Relaxed surfaces of Ag3Sb (Pmmn)

Miller indices refer to the conventional cell with roughly a = 4.8 Å, b = 6.0 Å, c = 5.2 Å. A slab's termination, or an adsorbate's site, needn't be the most stable one. Unless it was free, the lattice is the bulk crystal's, which may come from another functional.

A (100) slab with O2H added as an adsorbate (Ag24HO2Sb8), relaxed in RPBE with the first 16 atoms held:
35
Lattice="5.4321 6.1397 0 -5.4321 6.1397 0 0 0 21.8652" pbc="T T F"
Sb -0.965 1.535 5.939
Sb -0.965 7.675 5.939
Ag 1.869 3.031 5.994
Ag -0.961 4.605 5.964
Ag -3.563 6.178 5.994
Ag 1.869 6.178 5.994
Ag 1.869 9.171 5.994
Ag -0.961 10.744 5.964
Sb 0.926 4.605 8.32
Sb 0.926 10.744 8.32
Ag 0.826 1.535 8.475
Ag -1.859 3.026 8.483
Ag -1.859 6.184 8.483
Ag 3.573 6.184 8.483
Ag 0.826 7.675 8.475
Ag -1.859 9.165 8.483
Ag 1.837 6.071 10.843
Ag 1.836 9.274 10.843
Ag -0.847 4.598 10.89
Ag -0.843 10.752 10.882
Sb -0.883 1.535 11.019
Ag 1.885 3.092 11.007
Ag -3.544 6.113 11
Sb -1.024 7.676 11.003
Ag -1.896 3.052 13.349
Ag 3.525 6.157 13.348
Ag 0.967 7.67 13.314
Sb 0.992 4.681 13.396
Sb 1 10.658 13.391
Ag 0.693 1.511 13.451
Ag -1.587 5.947 13.524
Ag -1.571 9.41 13.514
O -2.732 7.688 14.649
O -2.702 7.535 16.133
H -3.059 8.401 16.409

A (100) slab with O2H added as an adsorbate (Ag24HO2Sb8), relaxed in RPBE with the first 16 atoms held:
35
Lattice="5.4321 6.1397 0 -5.4321 6.1397 0 0 0 21.8652" pbc="T T F"
Sb -0.965 1.535 5.939
Sb -0.965 7.675 5.939
Ag 1.869 3.031 5.994
Ag -0.961 4.605 5.964
Ag -3.563 6.178 5.994
Ag 1.869 6.178 5.994
Ag 1.869 9.171 5.994
Ag -0.961 10.744 5.964
Sb 0.926 4.605 8.32
Sb 0.926 10.744 8.32
Ag 0.826 1.535 8.475
Ag -1.859 3.026 8.483
Ag -1.859 6.184 8.483
Ag 3.573 6.184 8.483
Ag 0.826 7.675 8.475
Ag -1.859 9.165 8.483
Ag 1.824 6.078 10.838
Ag 1.827 9.26 10.834
Ag -0.865 4.604 10.904
Ag -0.845 10.778 10.858
Sb -0.854 1.544 11.029
Ag 1.868 3.099 10.969
Ag -3.546 6.102 10.999
Sb -1.025 7.675 11.022
Ag -1.916 3.044 13.344
Ag 3.517 6.194 13.336
Ag 0.932 7.668 13.324
Ag 0.758 1.558 13.448
Sb 0.959 4.695 13.39
Ag -1.711 9.451 13.394
Sb 0.965 10.612 13.363
Ag -1.677 5.951 13.528
O -3.07 7.113 15.002
O -2.27 8.266 15.537
H -2.932 8.68 16.124
